Relaxed surfaces of CaPd3P (P4/nmm)

Miller indices refer to the conventional cell with roughly a = 5.8 Å, c = 5.4 Å. A slab's termination, or an adsorbate's site, needn't be the most stable one. Unless it was free, the lattice is the bulk crystal's, which may come from another functional.

A (001) slab (4 Ca, 4 P and 12 Pd atoms), relaxed in RPBE with the first 13 atoms held:
20
Lattice="5.8838 0 0 0 5.8838 0 0 0 25.023" pbc="T T F"
Pd 4.413 4.413 6.242
Ca 4.413 1.471 7.304
Ca 1.471 4.413 7.304
Pd 1.471 1.471 7.693
P 4.413 4.413 8.502
Pd 0 0 9.709
Pd 2.942 0 9.709
Pd 0 2.942 9.709
Pd 2.942 2.942 9.709
P 1.471 1.471 10.886
Pd 4.413 4.413 11.637
Ca 4.413 1.471 12.398
Ca 1.471 4.413 12.398
Pd 1.471 1.471 13.224
P 4.413 4.413 13.957
Pd 3.462 0.376 15.097
Pd 5.364 2.566 15.097
Pd 2.566 3.462 15.097
Pd 0.376 5.364 15.097
P 1.471 1.471 15.638

A (001) slab with CO added as an adsorbate (1 C, 4 Ca, 1 O, 4 P and 12 Pd atoms), relaxed in RPBE with the first 15 atoms held:
22
Lattice="5.8838 0 0 0 5.8838 0 0 0 25.023" pbc="T T F"
P 1.471 1.471 6.907
Pd 3.454 0.377 7.446
Pd 5.372 2.565 7.446
Pd 2.565 3.454 7.446
Pd 0.377 5.372 7.446
P 4.413 4.413 8.573
Pd 1.471 1.471 9.364
Ca 4.413 1.471 10.125
Ca 1.471 4.413 10.125
Pd 4.413 4.413 10.886
P 1.471 1.471 11.637
Pd 0 0 12.814
Pd 2.942 0 12.814
Pd 0 2.942 12.814
Pd 2.942 2.942 12.814
P 4.413 4.412 14.073
Pd 1.471 1.47 14.801
Ca 4.413 1.471 15.119
Ca 1.472 4.412 15.119
Pd 4.414 4.414 16.333
C 1.471 1.472 16.684
O 1.47 1.473 17.856

A (001) slab with CO added as an adsorbate (1 C, 4 Ca, 1 O, 4 P and 12 Pd atoms), relaxed in RPBE with the first 15 atoms held:
22
Lattice="5.8838 0 0 0 5.8838 0 0 0 25.023" pbc="T T F"
P 1.471 1.471 6.907
Pd 3.454 0.377 7.446
Pd 5.372 2.565 7.446
Pd 2.565 3.454 7.446
Pd 0.377 5.372 7.446
P 4.413 4.413 8.573
Pd 1.471 1.471 9.364
Ca 4.413 1.471 10.125
Ca 1.471 4.413 10.125
Pd 4.413 4.413 10.886
P 1.471 1.471 11.637
Pd 0 0 12.814
Pd 2.942 0 12.814
Pd 0 2.942 12.814
Pd 2.942 2.942 12.814
P 4.357 4.362 14.155
Pd 1.624 1.608 14.972
Ca 4.539 1.293 15.081
Ca 1.28 4.528 15.078
Pd 3.661 3.667 16.332
C 2.159 2.167 16.826
O 1.932 1.949 17.976
